Relaxed structures: amorphous Hf82Lu18 oxynitride with 50% N

A learned potential made each cell by melting and quenching, and DFT then relaxed it at 0 K.

A cell of the glass, with its volume free (Hf31Lu7N29O29), relaxed in r2SCAN+rVV10:
96
Lattice="10.8825 0 0 0 10.8825 0 0 0 10.8825" pbc="T T T"
Hf 0.92 2.299 0.157
O 5.261 3.989 0.216
N 6.861 9.295 0.255
N 4.766 1.33 0.521
Hf 8.918 5.119 0.463
N 10.701 4.012 0.733
O 2.61 5.89 0.73
Hf 6.778 2.557 0.796
Hf 2.68 9.78 0.895
Hf 8.261 10.54 1.019
O 2.513 3.217 1.223
Hf 5.425 8.149 1.256
Lu 10.641 8.299 1.379
Hf 4.362 5.141 1.617
O 10.837 1.3 1.824
N 7.948 4.088 1.82
Hf 1.272 4.928 1.933
O 9.364 6.634 2.064
N 7.673 1.248 2.222
Hf 3.923 1.996 2.286
O 1.198 9.762 2.449
N 3.768 8.693 2.469
O 9.241 9.443 2.481
Lu 9.475 2.755 2.618
N 5.772 6.246 2.676
N 5.469 3.221 2.778
O 1.006 6.978 2.764
O 6.43 9.15 2.763
N 3.073 5.016 3.312
Lu 7.974 7.899 3.358
N 4.597 0.486 3.557
Hf 0.734 0.612 3.565
Hf 6.922 4.538 3.56
N 2.227 1.929 3.704
N 0.199 4.127 3.652
Hf 2.127 8.395 3.79
Hf 6.486 1.415 3.956
Hf 5.157 9.409 4.308
O 7.949 2.897 4.377
Lu 10.581 6.293 4.387
Hf 4.531 6.266 4.592
Hf 1.994 3.879 4.721
O 10.166 1.365 4.813
O 8.628 5.382 4.857
O 1.79 10.271 4.934
O 9.185 7.921 5.102
N 3.634 8.041 5.173
N 7.003 10.74 5.227
Hf 3.449 1.021 5.277
N 6.304 7.809 5.255
N 6.074 5.08 5.473
N 5.112 2.094 5.738
Lu 9.636 3.553 5.654
N 1.055 7.715 5.68
N 3.315 5.123 6.005
Hf 8.774 0.401 6.11
O 0.547 4.981 6.06
O 2.228 2.458 6.302
Hf 7.462 6.52 6.274
N 4.226 10.283 6.333
Hf 4.874 3.92 6.61
Hf 2.319 9.276 6.738
Hf 10.169 8.36 6.826
Hf 1.906 6.193 7.002
Hf 5.925 0.574 7.088
N 7.773 1.724 7.232
Lu 5.189 8.308 7.249
O 10.212 2.924 7.583
N 9.61 10.144 7.567
O 9.037 7.065 7.716
O 1.635 0.051 7.855
Hf 1.096 2.014 7.907
O 3.24 7.793 7.974
N 6.439 6.73 8.068
O 0.836 8.534 8.15
N 6.348 9.796 8.321
N 4.957 4.1 8.575
O 4.823 1.225 8.7
O 1.76 5.861 8.93
Hf 8.664 2.199 9.004
Lu 7.85 8.34 9.24
N 2.088 2.799 9.392
Hf 0.394 10.085 9.427
O 10.57 1.33 9.573
Hf 6.249 5.357 9.592
Hf 4.075 2.726 9.802
N 7.862 3.872 9.934
Hf 2.816 7.11 9.984
Hf 5.719 10.72 10.092
N 7.547 1.036 10.356
O 7.748 6.593 10.566
O 4.238 9.183 10.63
O 9.676 9.488 10.579
O 1.676 0.316 10.809
O 4.864 6.579 10.795
N 1.499 8.512 10.757

A cell of the glass, with its volume free (Hf33Lu7N31O30), relaxed in r2SCAN+rVV10:
101
Lattice="10.8944 0 0 0 10.8944 0 0 0 10.8944" pbc="T T T"
O 10.766 4.202 0.024
O 9.074 6.184 0.223
N 5.351 1.979 0.322
O 8.028 2.369 0.404
O 1.352 6.321 0.494
N 2.21 2.571 0.585
O 6.478 4.82 0.624
N 2.863 10.362 0.745
Hf 9.573 9.569 0.996
Hf 1.857 8.321 1.14
O 5.802 10.276 1.12
Hf 1.412 0.8 1.409
Hf 7.433 6.514 1.488
Lu 2.59 4.704 1.608
Hf 10.539 5.605 1.622
Hf 4.382 0.723 1.662
N 8.301 0.174 1.825
O 8.565 8.223 1.952
Lu 6.855 2.777 2.115
O 0.064 10.291 2.403
O 0.352 7.316 2.58
O 0.217 2.026 2.747
O 6.137 7.872 2.659
N 8.904 5.578 2.938
Hf 6.792 10 2.948
O 3.432 6.231 3.01
O 3.567 3.527 3.107
N 0.855 4.627 3.059
O 2.498 8.666 3.09
N 2.668 0.858 3.196
N 5.731 1.126 3.309
Hf 9.609 0.884 3.374
O 8.489 2.548 3.707
O 6.27 4.053 3.666
Hf 4.408 8.015 3.778
Lu 9.434 7.684 3.909
Hf 1.815 2.825 3.958
Hf 1.295 10.018 4.197
Hf 4.579 4.944 4.291
Hf 1.542 6.588 4.271
Hf 9.749 4.313 4.431
N 8.284 9.633 4.465
N 5.315 9.669 4.602
Hf 4.195 0.587 4.828
N 10.752 0.404 5.055
N 5.348 6.813 5.113
Hf 6.831 2.771 5.218
N 0.404 8.337 5.168
O 0.407 3.132 5.511
N 2.841 4.895 5.525
N 10.892 5.769 5.497
O 2.909 7.642 5.499
Hf 6.829 8.453 5.638
O 2.879 2.195 5.669
N 8.284 6.965 5.745
N 2.558 10.404 5.747
N 8.396 3.911 6.004
O 8.029 1.242 6.249
N 5.605 4.355 6.152
Hf 9.323 10.405 6.281
N 5.302 1.608 6.358
Lu 1.358 1.137 6.818
Hf 4.089 6.541 6.832
Hf 1.114 4.661 6.851
Hf 10.093 7.237 6.861
Hf 4.156 3.301 7.037
Hf 7.278 5.526 6.975
Hf 1.822 8.907 6.957
N 7.472 9.605 7.17
N 10.533 9.13 7.522
Hf 6.484 0.456 7.611
Hf 8.981 2.641 7.625
O 10.201 0.874 7.829
O 2.965 5.145 8.014
N 5.891 6.845 7.964
N 3.115 7.837 8.211
N 10.756 3.572 8.264
N 0.484 6.238 8.26
O 8.732 6.837 8.369
N 1.919 10.438 8.469
O 2.493 2.476 8.587
N 8.114 4.358 8.645
N 7.529 1.596 8.899
N 5.168 3.724 8.861
Lu 7.34 8.373 9.013
Hf 0.067 10.236 9.199
O 5.725 10.33 9.248
Hf 9.785 5.313 9.373
Hf 2.193 6.433 9.433
Lu 3.666 9.591 9.67
Hf 0.719 2.679 9.943
Hf 6.902 3.342 9.894
Lu 5.243 6.062 9.974
Hf 3.807 2.917 10.14
O 8.558 9.931 10.16
O 3.448 4.925 10.555
O 0.021 0.963 10.661
Hf 7.189 0.498 10.82
O 6.574 7.449 10.803
O 3.4 7.689 10.801
N 0.345 8.948 10.812

A cell of the glass, with its volume free (Hf31Lu7N29O29), relaxed in r2SCAN+rVV10:
96
Lattice="10.8369 0 0 0 10.8369 0 0 0 10.8369" pbc="T T T"
Lu 10.025 1.707 -0.001
Hf 3.021 5.614 0.021
O 7.07 5.823 0.116
Lu 7.031 0.041 0.247
Hf 3.631 10.81 0.34
N 10.077 6.747 0.397
Hf 4.983 3.114 0.475
O 1.749 3.932 0.482
N 9.639 3.778 0.775
N 1.947 7.053 1.078
O 0.629 1.255 1.464
O 8.597 1.364 1.629
N 4.315 5.318 1.648
N 10.768 9.117 1.553
O 8.115 9.43 1.557
O 6.504 3.516 1.731
Hf 4.091 7.838 1.69
N 3.924 1.842 1.76
Lu 0.244 5.192 1.938
Hf 9.17 7.646 1.914
O 3.095 9.604 1.921
O 5.927 0.137 2.098
Hf 2.022 2.521 2.11
Hf 6.365 5.753 2.302
N 6.007 7.802 2.402
Hf 8.489 3.287 2.474
N 8.402 5.69 2.628
Lu 10.103 10.818 2.622
Hf 1.347 8.294 2.941
N 1.913 4.332 3.105
Hf 6.813 9.518 3.13
Hf 5.173 1.542 3.516
N 10.488 7.186 3.548
N 3.115 7.296 3.603
Hf 3.672 5.221 3.679
N 10.02 3.87 3.766
O 1.443 1.884 4.003
N 0.651 9.9 4.106
O 8.623 10.087 4.115
O 7.1 2.323 4.216
O 4.476 3.256 4.342
N 5.747 5.521 4.27
Hf 9.249 5.634 4.565
O 6.185 10.796 4.609
O 3.837 0.585 4.682
Lu 1.081 3.765 4.966
Hf 1.87 0.294 5.108
Hf 10.141 8.705 5.291
Hf 6.156 3.679 5.571
Hf 7.896 0.483 5.742
O 2.78 5.352 5.698
Hf 3.023 7.595 5.744
N 7.852 4.834 5.847
N 5.057 8.208 5.753
N 8.316 7.639 5.851
Hf 6.399 6.624 5.954
O 2.811 9.589 6.046
Hf 4.889 10.168 6.126
O 10.742 5.133 6.227
N 0.891 7.852 6.219
N 9.477 10.067 6.756
O 1.108 0.738 6.914
N 8.666 1.969 6.985
N 5.685 2.145 7.04
N 6.813 10.299 7.126
N 5.462 5.18 7.174
Lu 9.209 4.096 7.338
O 2.767 3.05 7.606
Hf 3.504 5.039 7.595
Hf 7.982 8.758 7.563
Hf 0.644 6.509 7.741
Hf 10.158 0.76 7.93
N 3.127 7.176 7.889
Lu 1.753 9.652 8.069
N 4.057 10.408 8.119
Hf 4.169 1.578 8.414
N 6.444 7.55 8.421
Hf 7.144 2.073 8.474
O 9.756 5.711 8.645
O 0.248 8.1 8.833
O 10.663 2.688 8.893
O 7.569 4.046 8.976
O 1.769 5.181 8.973
Hf 4.594 8.481 8.957
Hf 6.021 5.638 9.204
Hf 1.712 3.115 9.362
O 8.453 0.791 9.543
O 0.181 10.706 9.479
N 4.345 4.367 9.664
N 2.791 1.553 10.028
N 5.696 1.62 10.025
O 2.564 9.292 10.117
Hf 8.93 5.26 10.433
O 4.469 7.071 10.473
O 5.206 9.623 10.683
Hf 0.745 8.321 10.769

A cell of the glass, with its volume free (Hf34Lu7N31O32), relaxed in r2SCAN+rVV10:
104
Lattice="10.9405 0 0 0 10.9405 0 0 0 10.9405" pbc="T T T"
Hf 5.843 3.383 0.077
N 7.632 9.367 0.102
O 1.67 1.036 0.165
N 7.381 6.31 0.247
O 9.865 0.418 0.375
N 1.988 3.488 0.502
Hf 0.322 7.032 0.472
O 10.184 3.09 0.555
Hf 6.156 0.14 0.75
N 4.532 4.783 0.91
O 2.312 6.697 0.893
Hf 3.355 8.731 1.009
N 4.974 1.822 1.119
Hf 6.383 7.936 1.116
N 10.02 5.683 1.333
Hf 8.694 1.997 1.422
N 0.359 8.983 1.409
N 7.523 3.725 1.477
Lu 9.149 9.751 1.63
Hf 2.979 1.607 1.678
N 5.14 9.564 1.798
O 2.527 10.502 1.884
Lu 0.495 3.977 2.131
Hf 8.144 5.713 2.112
N 7.61 0.326 2.299
Hf 3.707 5.937 2.573
O 8.342 7.908 2.593
N 3.089 7.956 2.907
O 1.474 2.218 3.046
N 5.712 7.066 3.008
Lu 5.744 3.226 3.15
Hf 1.387 9.301 3.303
N 9.428 2.026 3.432
N 1.909 5.079 3.408
N 3.991 1.997 3.62
Hf 4.742 8.895 3.706
O 7.22 4.848 3.855
O 0.38 7.599 3.896
Hf 7.853 0.599 4.219
N 4.455 4.79 4.242
Hf 9.364 7.893 4.347
N 10.721 10.313 4.28
N 9.491 5.817 4.428
Hf 0.233 1.455 4.538
Hf 2.742 3.452 4.518
Hf 8.833 3.744 4.58
N 3.061 9.971 4.641
O 7.067 2.37 4.709
O 5.917 10.515 4.744
Hf 5.955 6.09 4.813
Hf 0.667 5.788 4.933
N 0.051 3.607 5.04
Hf 4.15 0.797 5.226
O 8.369 9.75 5.189
O 7.551 7.315 5.632
O 4.719 7.708 5.64
N 2.206 1.66 5.814
O 2.006 7.012 5.974
O 2.614 4.434 6.338
Hf 2.967 8.885 6.348
O 10.071 7.876 6.42
Hf 10.014 10.019 6.449
Lu 6.667 9.181 6.544
N 10.4 1.183 6.585
N 4.857 2.274 6.62
N 8.503 3.977 6.618
Hf 8.798 6.094 6.765
Hf 3.744 6.038 6.939
O 10.814 5.474 7.028
Hf 10.528 3.366 7.092
N 5.794 5.403 7.081
O 1.149 9.678 7.087
N 4.507 10.105 7.244
Hf 6.564 3.441 7.428
Hf 1.447 0.74 7.484
Hf 3.337 3.086 7.775
O 7.072 1.457 7.926
N 8.538 9.908 7.932
Lu 0.785 7.207 8.122
N 3.133 7.587 8.12
O 1.268 2.901 8.24
Hf 5.154 0.857 8.333
O 6.32 8.135 8.49
O 3.076 1.199 8.59
O 3.529 4.938 8.71
N 8.45 6.495 8.71
O 9.74 2.988 9.018
O 0.173 0.522 9.128
Lu 8.816 0.933 9.104
O 4.999 2.83 9.133
Hf 4.396 8.828 9.11
Hf 6.383 6.212 9.338
O 7.041 4.23 9.373
Hf 8.474 8.507 9.374
N 0.746 5.78 9.83
O 10.545 8.433 9.794
O 5.168 10.6 9.949
O 2.517 9.359 10.149
Hf 0.649 2.473 10.183
Lu 9.136 4.817 10.227
Hf 2.745 5.16 10.565
O 7.405 1.561 10.707
N 4.821 7.601 10.738
Hf 0.772 10.244 10.745

A cell of the glass, with its volume free (Hf31Lu7N29O29), relaxed in r2SCAN+rVV10:
96
Lattice="11.0099 0 0 0 11.0099 0 0 0 11.0099" pbc="T T T"
O 2.593 5.412 0.193
N 10.746 4.982 0.311
Lu 1.277 0.892 0.426
O 9.441 10.706 0.628
O 2.265 2.729 0.763
O 10.339 2.081 0.943
N 5.495 4.211 0.85
Hf 0.802 6.671 0.912
Hf 9.041 8.844 0.951
O 8.117 3.492 1.223
Hf 3.598 4.058 1.468
Hf 6.334 2.507 1.843
Lu 7.065 5.5 1.821
N 2.651 8.19 1.892
Hf 10.007 4.004 1.992
N 10.727 7.902 2.318
N 0.77 10.951 2.319
Hf 9.931 0.663 2.491
O 7.681 1.067 2.477
N 6.109 7.333 2.455
O 4.499 2.437 2.625
O 8.228 9.466 2.719
O 0.615 5.158 2.853
Hf 4.134 7.172 2.945
Hf 1.221 9.155 2.975
N 3.566 5.227 3.106
N 8.856 5.438 3.248
O 10.37 2.539 3.35
O 6.628 3.778 3.556
Hf 7.326 8.063 3.953
Hf 10.363 6.68 4.058
Hf 7.449 0.076 4.261
Hf 2.012 4.856 4.411
Hf 4.951 2.805 4.62
N 9.473 0.262 4.65
O 3.862 7.704 4.777
O 1.18 9.174 4.936
N 3.591 1.146 4.971
N 9.384 8.273 5.048
N 6.303 9.48 5.035
Hf 7.814 4.691 5.077
N 6.293 1.334 5.348
Hf 10.282 2.11 5.292
N 1.169 6.43 5.256
N 6.982 6.63 5.517
O 0.795 3.593 5.576
N 3.445 3.807 5.729
O 9.521 5.72 5.888
Hf 10.553 9.917 6.013
Hf 2.368 2.072 6.181
N 8.847 3.063 6.231
O 6.14 3.967 6.156
Hf 4.802 11.002 6.217
Hf 5.387 7.8 6.39
Hf 2.316 7.948 6.356
N 0.401 1.035 6.739
Hf 8.573 7.471 6.788
O 3.95 9.268 6.769
Hf 0.219 5.451 7.046
N 3.973 6.575 7.23
Lu 7.056 2.211 7.312
Hf 4.506 4.528 7.369
N 1.134 9.409 7.431
N 3.309 1.047 7.716
N 9.406 9.276 7.679
N 6.032 0.152 8.049
N 1.43 6.852 7.969
N 6.823 8.09 7.963
Lu 10.04 2.387 8.238
O 9.803 6.65 8.247
Hf 1.567 0.146 8.388
N 5.381 2.996 8.605
N 10.909 4.265 8.588
Hf 7.706 9.974 8.632
O 2.885 4.43 8.677
O 8.605 0.808 8.839
Hf 0.206 8.285 8.913
O 5.348 5.623 9.166
Hf 3.126 6.403 9.219
Hf 4.765 1.167 9.274
N 8.336 3.471 9.369
O 0.72 1.715 9.486
Hf 9.402 5.255 9.783
Hf 6.332 7.363 9.813
Hf 6.431 4.094 10.033
Lu 1.377 3.81 10.101
O 4.396 7.907 10.107
O 1.029 10.019 10.075
O 1.713 7.584 10.311
O 3.322 0.253 10.479
O 7.539 9.041 10.468
N 7.588 5.979 10.669
O 10.22 7.663 10.746
Lu 8.483 1.639 10.828
O 6.282 1.695 10.931
Lu 2.981 9.178 10.981
